Relaxed surfaces of CsBaK2LiMg3F12 (Cmcm)

Miller indices refer to the conventional cell with roughly a = 4.0 Å, b = 67.1 Å, c = 4.0 Å. A slab's termination, or an adsorbate's site, needn't be the most stable one. Unless it was free, the lattice is the bulk crystal's, which may come from another functional.

A (010) slab (2 Ba, 2 Cs, 24 F, 4 K, 2 Li and 6 Mg atoms), relaxed in r2SCAN+rVV10:
40
Lattice="4.0048 0 0 0 4.0223 0 0 0 46.9414" pbc="T T F"
Cs 0 3.017 8.19
F 2.002 1.006 8.497
F 0 1.006 10.489
Mg 2.002 1.006 10.48
F 2.002 3.017 10.489
F 2.002 1.006 12.449
K 0 3.017 12.451
F 0 1.006 14.418
Mg 2.002 1.006 14.416
F 2.002 3.017 14.419
F 2.002 1.006 16.382
K 0 3.017 16.394
Mg 2.002 1.006 18.344
F 0 1.006 18.358
F 2.002 3.017 18.371
F 2.002 1.006 20.276
Ba 0 3.017 20.762
F 0 1.006 22.261
F 2.002 3.017 22.407
Li 2.002 1.006 22.647
Li 2.002 3.017 24.294
F 2.002 1.006 24.535
F 0 3.017 24.681
Ba 0 1.006 26.179
F 2.002 3.017 26.665
F 2.002 1.006 28.571
F 0 3.017 28.583
Mg 2.002 3.017 28.597
K 0 1.006 30.547
F 2.002 3.017 30.559
F 2.002 1.006 32.523
F 0 3.017 32.523
Mg 2.002 3.017 32.525
K 0 1.006 34.49
F 2.002 3.017 34.493
F 2.002 1.006 36.452
F 0 3.017 36.452
Mg 2.002 3.017 36.462
F 2.002 3.017 38.444
Cs 0 1.006 38.751

A (110) slab (6 Ba, 6 Cs, 72 F, 12 K, 6 Li and 18 Mg atoms), relaxed in r2SCAN+rVV10:
120
Lattice="4.0223 0 0 0 33.5181 0 0 0 28.2282" pbc="T T F"
F 1.006 2.376 7.16
Ba 3.017 3.078 8.328
F 1.006 5.24 8.499
K 3.017 7.21 8.642
Cs 3.017 15.27 8.632
F 1.006 9.132 8.658
F 1.006 13.048 8.738
K 3.017 11.101 8.808
F 3.017 18.612 9.084
F 1.006 20.545 9.411
Mg 3.017 20.504 9.475
F 3.017 22.449 9.474
F 1.006 24.364 9.715
F 3.017 26.298 9.681
Mg 3.017 24.363 9.762
F 1.006 28.243 9.927
Mg 3.017 28.223 9.954
F 3.017 30.132 10.036
F 1.006 32.609 9.982
F 3.017 1.129 10.092
Li 3.017 32.699 10.148
F 1.006 3.152 10.326
Li 1.006 0.826 10.509
Mg 1.006 5.121 10.453
F 3.017 5.072 10.456
F 1.006 7.087 10.587
Mg 1.006 9.082 10.618
F 3.017 9.071 10.631
F 1.006 11.063 10.704
Mg 1.006 13.049 10.73
F 3.017 13.032 10.738
F 1.006 15.046 10.697
Cs 1.006 18.112 11.073
F 3.017 20.369 11.439
K 1.006 22.289 11.514
F 3.017 24.253 11.705
K 1.006 26.208 11.727
Ba 1.006 30.649 11.744
F 3.017 28.072 11.886
F 3.017 32.228 11.967
F 1.006 1.14 12.307
Ba 3.017 2.659 12.42
F 1.006 4.942 12.414
K 3.017 7.024 12.537
F 1.006 9.014 12.587
K 3.017 10.997 12.706
F 1.006 12.977 12.754
Cs 3.017 15.197 12.896
F 3.017 18.219 13.276
F 1.006 20.215 13.449
Mg 3.017 20.188 13.436
F 3.017 22.16 13.573
F 1.006 24.138 13.667
Mg 3.017 24.13 13.672
F 3.017 26.107 13.811
Mg 3.017 28.079 13.825
F 3.017 30.023 13.832
F 1.006 28.117 13.884
Li 3.017 32.478 13.906
F 1.006 32.196 13.968
Li 1.006 0.561 14.322
F 3.017 0.843 14.26
F 3.017 4.922 14.345
F 1.006 3.017 14.397
Mg 1.006 4.961 14.403
F 1.006 6.933 14.417
Mg 1.006 8.91 14.556
F 3.017 8.902 14.561
F 1.006 10.88 14.655
F 3.017 12.825 14.779
Mg 1.006 12.851 14.792
F 1.006 14.821 14.952
Cs 1.006 17.843 15.332
F 3.017 20.063 15.474
K 1.006 22.043 15.522
F 3.017 24.026 15.642
K 1.006 26.016 15.692
F 3.017 28.098 15.815
Ba 1.006 30.381 15.808
F 3.017 31.899 15.921
F 1.006 0.812 16.261
F 1.006 4.968 16.342
Ba 3.017 2.39 16.484
K 3.017 6.832 16.501
F 1.006 8.786 16.523
K 3.017 10.75 16.714
F 1.006 12.671 16.789
Cs 3.017 14.928 17.155
F 3.017 17.994 17.531
F 1.006 20.007 17.49
Mg 3.017 19.991 17.499
F 3.017 21.977 17.524
F 1.006 23.968 17.597
Mg 3.017 23.957 17.61
F 3.017 25.952 17.641
Li 3.017 32.214 17.719
Mg 3.017 27.918 17.775
F 1.006 27.967 17.772
F 3.017 29.888 17.902
Li 1.006 0.341 18.08
F 1.006 31.911 18.136
F 3.017 0.431 18.246
F 1.006 2.907 18.192
Mg 1.006 4.817 18.274
F 3.017 4.797 18.301
F 1.006 6.742 18.547
Mg 1.006 8.677 18.466
F 3.017 8.675 18.513
F 1.006 10.59 18.754
Mg 1.006 12.535 18.754
F 3.017 12.495 18.817
F 1.006 14.428 19.145
K 1.006 21.939 19.42
F 3.017 19.991 19.49
Cs 1.006 17.769 19.597
F 3.017 23.908 19.57
K 1.006 25.83 19.586
F 3.017 27.8 19.729
Ba 1.006 29.961 19.9
F 3.017 30.664 21.068

A (021) slab (6 Ba, 6 Cs, 72 F, 12 K, 6 Li and 18 Mg atoms), relaxed in r2SCAN+rVV10:
120
Lattice="4.0048 0 0 -2.0024 33.6991 0 0 0 29.5942" pbc="T T F"
F 2.002 29.067 8.424
F 0 27.205 8.626
Mg 2.002 27.176 8.685
F 2.002 25.243 8.751
F 0 23.356 9.136
F 2.002 21.429 9.24
Mg 2.002 23.359 9.186
F 2.002 0.47 9.449
F 2.002 17.584 9.516
F 0 19.544 9.508
Cs 2.002 14.127 9.598
Mg 2.002 19.514 9.577
Li 2.002 33.468 9.658
F 2.002 31.647 9.84
Ba 0 29.968 9.933
F 0 11.957 10.081
K 2.002 10.032 10.486
F 2.002 27.4 10.6
F 0 8.058 10.674
K 0 25.535 10.8
K 2.002 6.124 11.008
F 2.002 23.609 11.117
F 0 4.051 11.22
K 0 21.633 11.279
F 0 0.275 11.529
Ba 2.002 1.898 11.505
F 2.002 19.727 11.535
Cs 0 17.417 11.554
F 0 14.273 11.663
F 0 31.672 11.832
Li 2.002 32.048 11.818
Mg 0 12.301 12.043
F 2.002 12.288 12.054
F 2.002 29.698 12.118
F 0 10.328 12.36
F 0 27.823 12.537
Mg 2.002 27.779 12.502
Mg 0 8.348 12.613
F 2.002 8.338 12.63
F 2.002 25.823 12.845
F 0 6.362 12.905
Mg 2.002 23.848 13.075
F 0 23.853 13.068
Mg 0 4.402 13.167
F 2.002 4.393 13.172
F 2.002 21.882 13.325
F 0 2.471 13.452
F 0 19.933 13.538
Mg 2.002 19.904 13.529
F 2.002 0.595 13.641
Li 0 0.267 13.724
F 2.002 17.928 13.711
Cs 2.002 14.829 13.799
F 2.002 32.085 13.862
F 0 12.597 14.041
Ba 0 30.437 14.041
K 2.002 10.622 14.337
F 2.002 28.143 14.454
F 0 8.625 14.564
K 0 26.091 14.72
K 2.002 6.648 14.875
F 2.002 24.114 15.03
F 0 4.596 15.14
K 0 22.117 15.257
Ba 2.002 2.302 15.553
F 2.002 20.142 15.553
F 0 0.654 15.732
Cs 0 17.91 15.795
F 0 14.811 15.883
Li 2.002 32.472 15.87
F 0 32.144 15.953
Mg 0 12.835 16.065
F 2.002 12.805 16.056
F 2.002 30.268 16.142
F 0 10.857 16.269
F 0 28.346 16.422
Mg 2.002 28.337 16.427
Mg 0 8.891 16.519
F 2.002 8.886 16.526
F 0 6.916 16.749
F 2.002 26.377 16.689
F 0 24.401 16.964
Mg 2.002 24.391 16.981
F 2.002 4.916 17.057
Mg 0 4.96 17.092
F 2.002 22.411 17.235
F 0 3.041 17.476
F 0 20.451 17.54
Mg 2.002 20.438 17.552
Li 0 0.691 17.776
F 2.002 1.067 17.762
F 2.002 18.466 17.931
Cs 2.002 15.322 18.04
F 0 13.011 18.059
Ba 0 30.84 18.089
F 2.002 32.464 18.065
K 2.002 11.106 18.315
F 2.002 28.688 18.375
F 0 9.13 18.477
K 0 26.614 18.586
K 2.002 7.204 18.794
F 2.002 24.681 18.92
F 0 5.339 18.994
K 0 22.707 19.108
F 2.002 20.782 19.513
Ba 2.002 2.771 19.661
F 0 1.092 19.755
Li 2.002 32.97 19.936
Mg 0 13.225 20.017
Cs 0 18.612 19.996
F 2.002 13.195 20.086
F 0 15.155 20.078
F 0 32.269 20.145
Mg 0 9.38 20.408
F 0 11.31 20.355
F 2.002 9.383 20.458
F 0 7.496 20.843
Mg 0 5.563 20.91
F 2.002 5.534 20.968
F 0 3.672 21.17

A (130) slab (6 Ba, 6 Cs, 72 F, 12 K, 6 Li and 18 Mg atoms), relaxed in r2SCAN+rVV10 with the first 64 atoms held:
120
Lattice="4.0223 0 0 0 33.9932 0 0 0 31.0172" pbc="T T F"
F 3.017 6.438 12.469
Mg 1.006 6.464 12.473
F 3.017 30.02 12.634
F 1.006 8.395 12.82
F 3.017 19.953 12.861
Ba 1.006 32.388 13.059
Mg 1.006 10.331 13.168
F 3.017 10.329 13.167
F 1.006 21.92 13.214
Mg 3.017 21.911 13.212
F 3.017 33.863 13.324
F 1.006 12.268 13.515
F 3.017 23.848 13.56
F 1.006 2.254 13.752
Mg 1.006 14.205 13.863
F 3.017 14.197 13.862
F 1.006 25.787 13.908
Mg 3.017 25.785 13.908
Ba 3.017 3.729 14.017
F 1.006 16.164 14.215
F 3.017 27.721 14.255
F 1.006 6.096 14.442
F 1.006 29.678 14.607
Mg 3.017 29.652 14.602
K 3.017 8.03 14.789
Cs 1.006 19.307 14.779
F 3.017 31.554 14.944
F 1.006 9.976 15.138
F 3.017 21.566 15.185
F 1.006 33.653 15.32
Li 3.017 33.889 15.363
K 3.017 11.913 15.486
K 1.006 23.496 15.531
Li 1.006 1.52 15.654
F 3.017 1.756 15.697
F 1.006 13.843 15.833
F 3.017 25.433 15.879
F 1.006 3.854 16.074
Cs 3.017 16.102 16.238
K 1.006 27.379 16.228
F 3.017 5.73 16.41
Mg 1.006 5.756 16.415
F 3.017 29.312 16.576
F 1.006 7.688 16.762
F 3.017 19.245 16.802
Ba 1.006 31.68 17.001
Mg 1.006 9.624 17.109
F 3.017 9.621 17.109
F 1.006 21.212 17.156
Mg 3.017 21.204 17.154
F 3.017 33.155 17.265
F 1.006 11.56 17.457
F 3.017 23.141 17.502
F 1.006 1.546 17.694
Mg 1.006 13.497 17.805
F 3.017 13.489 17.803
F 1.006 25.08 17.85
Mg 3.017 25.077 17.85
Ba 3.017 3.021 17.958
F 1.006 15.456 18.157
F 3.017 27.013 18.197
F 1.006 5.389 18.383
Mg 3.017 28.945 18.544
F 1.006 28.971 18.549
F 1.006 5.443 8.235
F 3.017 7.264 8.643
Mg 1.006 7.286 8.659
F 1.006 9.205 8.831
Mg 1.006 11.078 9.334
F 3.017 11.08 9.276
F 1.006 13.007 9.512
F 1.006 3.011 9.794
Ba 3.017 4.539 9.803
F 3.017 14.883 9.901
Mg 1.006 14.906 9.98
F 1.006 16.839 10.105
F 1.006 6.864 10.559
Cs 1.006 20.168 10.713
K 3.017 8.802 10.847
F 1.006 10.699 11.236
F 3.017 22.276 11.252
F 1.006 0.345 11.419
K 3.017 12.665 11.515
Li 1.006 2.399 11.568
Li 3.017 0.77 11.72
F 3.017 2.548 11.689
K 1.006 24.203 11.706
F 1.006 14.542 11.903
F 3.017 26.14 11.97
F 1.006 4.553 12.135
Cs 3.017 16.831 12.155
K 1.006 28.045 12.365
K 3.017 7.363 18.652
Cs 1.006 18.578 18.862
F 3.017 30.856 18.882
F 1.006 9.268 19.048
F 3.017 20.867 19.114
Li 1.006 0.645 19.297
K 3.017 11.205 19.311
F 1.006 32.86 19.328
Li 3.017 33.01 19.449
K 1.006 22.744 19.502
F 3.017 1.07 19.598
F 1.006 13.132 19.765
F 3.017 24.71 19.781
K 1.006 26.607 20.17
Cs 3.017 15.241 20.304
F 3.017 28.545 20.459
F 3.017 18.57 20.912
Mg 3.017 20.502 21.037
F 1.006 20.526 21.116
Ba 1.006 30.869 21.214
F 3.017 32.397 21.224
F 3.017 22.402 21.506
F 1.006 24.328 21.742
Mg 3.017 24.331 21.683
F 3.017 26.204 22.187
F 1.006 28.145 22.374
Mg 3.017 28.123 22.358
F 3.017 29.966 22.782

A (041) slab (6 Ba, 6 Cs, 72 F, 12 K, 6 Li and 18 Mg atoms), relaxed in r2SCAN+rVV10 with the first 50 atoms held:
120
Lattice="4.0048 0 0 -2.0024 34.4117 0 0 0 29.3906" pbc="T T F"
K 0 20.637 12.384
Mg 0 2.872 12.519
F 2.002 2.858 12.522
F 2.002 28.718 12.51
F 0 10.98 12.637
F 2.002 18.73 12.842
F 0 0.993 12.97
Mg 2.002 26.839 12.961
F 0 26.852 12.958
K 2.002 9.073 13.096
Cs 0 16.498 13.379
F 2.002 24.931 13.42
F 0 33.474 13.434
Li 2.002 33.098 13.525
F 0 7.16 13.556
F 0 23.02 13.879
Mg 2.002 23.018 13.88
K 2.002 5.238 14.018
F 2.002 31.261 13.967
F 0 13.393 14.126
F 2.002 21.105 14.34
Ba 0 29.661 14.351
F 0 3.316 14.48
Mg 0 11.459 14.591
F 2.002 11.451 14.593
F 0 19.2 14.798
Mg 2.002 19.192 14.8
F 2.002 27.335 14.911
Ba 2.002 0.989 15.04
F 0 9.545 15.051
F 2.002 17.257 15.265
K 0 25.413 15.373
F 2.002 33.802 15.424
Mg 0 7.632 15.511
F 2.002 7.63 15.511
F 2.002 23.491 15.835
Li 2.002 31.964 15.866
F 0 5.72 15.971
Cs 2.002 14.152 16.012
F 0 31.589 15.956
K 0 21.577 16.295
Mg 0 3.812 16.429
F 2.002 3.798 16.433
F 2.002 29.658 16.42
F 0 11.92 16.548
F 2.002 19.67 16.753
F 0 1.933 16.881
F 0 27.793 16.869
Mg 2.002 27.779 16.872
K 2.002 10.014 17.007
Cs 2.002 11.82 8.085
F 0 9.851 8.753
F 2.002 27.733 8.783
F 0 25.888 9.144
Mg 2.002 25.868 9.211
K 2.002 8.053 9.348
F 0 32.864 9.331
F 2.002 23.947 9.484
Li 2.002 32.174 9.637
F 0 6.178 9.716
F 0 12.32 10.01
F 0 22.091 10.013
F 2.002 30.391 10.026
Mg 2.002 22.085 10.088
K 2.002 4.31 10.204
Ba 0 28.71 10.271
F 2.002 20.171 10.382
F 0 2.297 10.616
F 2.002 10.445 10.666
Mg 0 10.476 10.701
F 0 18.312 10.852
Mg 2.002 18.278 10.959
F 2.002 26.343 11.081
Ba 2.002 0.14 11.161
F 0 8.573 11.189
F 2.002 16.368 11.215
F 2.002 32.918 11.429
K 0 24.437 11.464
Mg 0 6.67 11.632
F 2.002 6.651 11.643
Cs 2.002 13.357 11.947
Li 2.002 30.965 11.927
F 2.002 22.564 11.968
F 0 30.616 11.996
F 0 4.759 12.082
F 2.002 25.892 17.309
F 2.002 0.034 17.395
F 0 8.086 17.423
Cs 0 17.293 17.444
Li 2.002 34.097 17.464
F 0 24 17.748
Mg 2.002 23.981 17.759
K 2.002 6.214 17.926
F 2.002 32.144 17.961
F 0 14.282 18.176
F 2.002 22.078 18.202
Ba 0 30.511 18.229
F 0 4.307 18.309
Mg 0 12.372 18.431
F 2.002 12.339 18.539
F 0 20.206 18.725
Mg 2.002 20.174 18.69
F 2.002 28.354 18.775
F 0 10.48 19.009
Ba 2.002 1.94 19.12
K 0 26.341 19.187
Mg 0 8.565 19.302
F 0 0.26 19.364
F 2.002 8.559 19.378
F 2.002 18.33 19.38
F 2.002 24.472 19.675
Li 2.002 32.888 19.753
F 0 6.703 19.907
K 0 22.598 20.043
F 0 32.198 20.06
Mg 0 4.783 20.18
F 2.002 4.763 20.247
F 0 2.918 20.608
F 2.002 20.8 20.637
Cs 0 18.83 21.306

A (001) slab (6 Ba, 6 Cs, 72 F, 12 K, 6 Li and 18 Mg atoms), relaxed in r2SCAN+rVV10:
120
Lattice="4.0048 0 0 -2.0024 33.4582 0 0 0 26.4357" pbc="T T F"
F 0 1.494 7.75
Cs 2.002 15.143 7.819
F 0 32.737 7.919
Li 2.002 33.072 8.018
F 0 12.925 8.05
F 2.002 18.533 8.076
F 0 4.988 8.247
F 0 8.996 8.193
K 2.002 10.983 8.238
F 2.002 22.389 8.243
F 2.002 26.242 8.203
Ba 2.002 2.852 8.338
K 2.002 7.077 8.307
F 0 20.481 8.291
F 0 28.208 8.294
F 2.002 30.098 8.309
Mg 2.002 20.447 8.359
F 0 24.313 8.359
Mg 2.002 24.32 8.412
Mg 2.002 28.186 8.369
Ba 0 30.982 9.772
F 0 15.038 9.889
Mg 0 13.041 10.042
F 2.002 13.026 10.049
F 2.002 32.66 9.997
F 0 11.05 10.126
Cs 0 18.146 10.092
Mg 0 5.097 10.242
F 2.002 5.067 10.211
F 0 7.06 10.209
F 2.002 9.049 10.167
Mg 0 9.064 10.159
F 2.002 1.342 10.254
F 0 3.147 10.26
F 2.002 20.427 10.329
K 0 22.36 10.286
K 0 26.301 10.252
F 2.002 28.128 10.293
Li 0 1.006 10.41
F 2.002 24.326 10.36
F 0 32.256 12.043
F 0 9.103 12.125
K 2.002 11.103 12.139
F 0 13.092 12.062
Cs 2.002 15.33 12.077
F 2.002 30.257 12.099
Li 2.002 32.626 12.127
F 0 5.031 12.214
K 2.002 7.11 12.222
Mg 2.002 28.303 12.21
F 0 1.087 12.305
F 2.002 18.39 12.288
F 0 20.395 12.345
Mg 2.002 20.371 12.331
F 0 24.332 12.33
Mg 2.002 24.334 12.329
F 2.002 26.315 12.35
F 0 28.31 12.314
Ba 2.002 2.763 12.439
F 2.002 22.352 12.357
Ba 0 30.695 13.997
F 2.002 5.148 14.122
F 0 7.143 14.086
Mg 0 9.124 14.106
F 2.002 9.126 14.105
F 0 11.106 14.079
Mg 0 13.087 14.105
F 2.002 13.063 14.091
F 0 15.069 14.148
F 2.002 32.371 14.131
Mg 0 5.155 14.226
K 0 26.348 14.214
F 2.002 28.427 14.222
Li 0 0.832 14.309
F 0 3.202 14.337
K 0 22.355 14.297
F 2.002 24.355 14.31
F 2.002 1.202 14.393
Cs 0 18.128 14.358
F 2.002 20.366 14.374
Li 2.002 32.452 16.026
F 0 5.33 16.143
F 0 9.133 16.076
K 2.002 11.098 16.149
F 0 13.031 16.107
K 2.002 7.158 16.183
F 2.002 26.398 16.226
F 0 28.391 16.225
Mg 2.002 28.361 16.194
F 2.002 30.311 16.176
F 0 32.116 16.182
Cs 2.002 15.312 16.344
F 2.002 22.408 16.309
F 0 24.409 16.269
Mg 2.002 24.395 16.277
F 0 0.798 16.438
F 0 20.432 16.387
Mg 2.002 20.417 16.394
F 2.002 18.421 16.546
Ba 2.002 2.477 16.664
Mg 0 9.138 18.024
F 0 3.36 18.126
Mg 0 5.273 18.067
F 2.002 5.25 18.141
F 2.002 9.146 18.077
Mg 0 13.011 18.077
F 2.002 12.977 18.145
K 0 26.381 18.129
Ba 0 30.606 18.098
F 0 7.216 18.233
F 0 11.069 18.192
K 0 22.475 18.198
F 2.002 24.463 18.243
F 2.002 28.471 18.189
Li 0 0.386 18.418
F 0 14.925 18.359
F 2.002 20.533 18.385
F 2.002 0.721 18.517
Cs 0 18.315 18.617
F 2.002 31.964 18.685

A (150) slab (6 Ba, 6 Cs, 72 F, 12 K, 6 Li and 18 Mg atoms), relaxed in r2SCAN+rVV10 with the first 52 atoms held:
120
Lattice="4.0223 0 0 0 34.9241 0 0 0 29.8939" pbc="T T F"
Cs 1.006 23.155 12.485
Mg 1.006 9.506 12.581
F 3.017 9.481 12.573
F 3.017 2.858 12.681
F 1.006 17.607 12.915
F 3.017 31.575 12.914
F 1.006 11.386 13.143
F 3.017 25.353 13.143
F 1.006 5.179 13.376
F 1.006 33.48 13.484
Mg 3.017 33.454 13.476
Cs 3.017 19.806 13.573
Mg 1.006 13.271 13.707
F 3.017 13.268 13.706
K 1.006 27.233 13.705
Ba 3.017 6.614 13.805
F 3.017 0.382 14.03
F 1.006 15.156 14.271
F 3.017 29.118 14.269
F 1.006 8.919 14.495
F 3.017 22.865 14.488
F 1.006 2.424 14.642
Li 3.017 2.654 14.71
Mg 1.006 17.041 14.835
F 3.017 17.033 14.833
K 1.006 31.012 14.836
K 3.017 10.801 15.058
F 1.006 24.78 15.061
Mg 3.017 24.772 15.059
Li 1.006 4.235 15.184
F 3.017 4.465 15.252
F 1.006 18.947 15.406
F 3.017 32.894 15.399
F 1.006 12.695 15.625
F 3.017 26.657 15.623
F 1.006 6.507 15.863
Ba 1.006 0.274 16.088
K 3.017 14.58 16.189
F 1.006 28.544 16.187
Mg 3.017 28.542 16.187
Cs 1.006 22.007 16.321
F 3.017 8.333 16.41
Mg 1.006 8.358 16.417
F 3.017 1.71 16.518
F 1.006 16.459 16.751
F 3.017 30.426 16.751
F 1.006 10.238 16.98
F 3.017 24.205 16.979
F 1.006 4.031 17.213
F 1.006 32.332 17.321
Mg 3.017 32.306 17.313
Cs 3.017 18.658 17.409
F 1.006 8.96 8.265
Cs 1.006 24.677 8.601
Mg 1.006 10.747 8.89
F 3.017 10.732 8.862
F 1.006 12.641 9.269
F 3.017 26.668 9.328
F 1.006 6.359 9.54
Ba 3.017 7.876 9.726
F 3.017 14.455 9.916
Mg 1.006 14.449 9.985
K 1.006 28.435 10.005
F 1.006 16.347 10.373
F 3.017 24.152 10.488
F 3.017 30.293 10.484
F 1.006 10.12 10.727
F 1.006 3.506 10.846
F 3.017 18.168 10.958
Mg 1.006 18.198 11.064
K 1.006 32.117 11.087
Li 3.017 3.899 11.184
Li 1.006 5.522 11.232
K 3.017 12.014 11.225
F 1.006 26.004 11.217
Mg 3.017 25.963 11.228
F 3.017 5.677 11.367
F 1.006 20.075 11.458
F 3.017 34.155 11.61
F 1.006 13.854 11.829
F 3.017 27.828 11.828
F 1.006 7.648 12.031
Ba 1.006 1.369 12.29
K 3.017 15.795 12.313
F 1.006 29.717 12.381
Mg 3.017 29.696 12.37
Mg 1.006 12.116 17.524
F 3.017 12.095 17.513
Ba 3.017 5.52 17.604
K 1.006 26.018 17.581
F 3.017 34.165 17.863
F 1.006 13.985 18.066
F 3.017 27.959 18.065
F 1.006 7.658 18.284
F 3.017 21.738 18.436
F 1.006 1.211 18.527
Li 3.017 1.366 18.662
Li 1.006 2.989 18.71
Mg 1.006 15.849 18.666
F 3.017 15.809 18.677
K 1.006 29.798 18.669
K 3.017 9.695 18.806
Mg 3.017 23.614 18.83
F 1.006 23.645 18.936
F 3.017 3.383 19.048
F 3.017 31.692 19.167
F 1.006 11.519 19.41
F 1.006 17.66 19.406
F 3.017 25.465 19.52
K 3.017 13.378 19.888
Mg 3.017 27.363 19.909
F 1.006 27.358 19.978
Ba 1.006 33.937 20.168
F 3.017 0.53 20.354
F 1.006 15.145 20.566
F 3.017 29.172 20.625
F 1.006 31.081 21.032
Mg 3.017 31.066 21.004
Cs 3.017 17.136 21.293
F 3.017 32.853 21.629
